Relaxed structures: Fm-3m Ar(111) on P63/mmc InSe(0001)

4 cells of Ar(111) on 3 of InSe(0001), with [1-10] along [1-100]; the film is strained by −4.8% and −4.8% in the plane and +4.0% along its normal. The learned potential PET-MAD placed the film on the substrate, for up to three pairs of terminations. DFT then relaxed up to 6 Å on each side of the interface, with the rest of the substrate held and the rest of the film rigid, and the same atoms of each slab alone.

The strained slab of Fm-3m Ar(111) alone (Ar28), relaxed in r2SCAN+rVV10:
28
Lattice="0 6.9726 0 -6.0385 -3.4863 0 0 0 33.6" pbc="T T F"
Ar -2.003 1.905 6.718
Ar -5.025 3.643 6.717
Ar -5.013 0.15 7.921
Ar -1.999 5.384 7.913
Ar -0.487 1.04 10.057
Ar -3.509 2.777 10.05
Ar -3.492 -0.711 11.208
Ar -0.467 4.531 11.203
Ar -4.426 -2.411 14.257
Ar -1.407 -0.668 14.257
Ar -4.426 1.076 14.257
Ar -1.407 2.819 14.257
Ar -3.42 -0.668 17.366
Ar -0.401 1.076 17.366
Ar -3.42 2.819 17.366
Ar -0.401 4.562 17.366
Ar -5.433 -0.668 20.475
Ar -2.413 1.076 20.475
Ar -5.433 2.819 20.475
Ar -2.413 4.562 20.475
Ar -4.45 -2.41 23.7
Ar -1.431 -0.667 23.7
Ar -4.45 1.076 23.7
Ar -1.431 2.819 23.7
Ar -3.443 -0.661 26.883
Ar -0.424 1.083 26.883
Ar -3.443 2.826 26.883
Ar -0.424 4.569 26.883
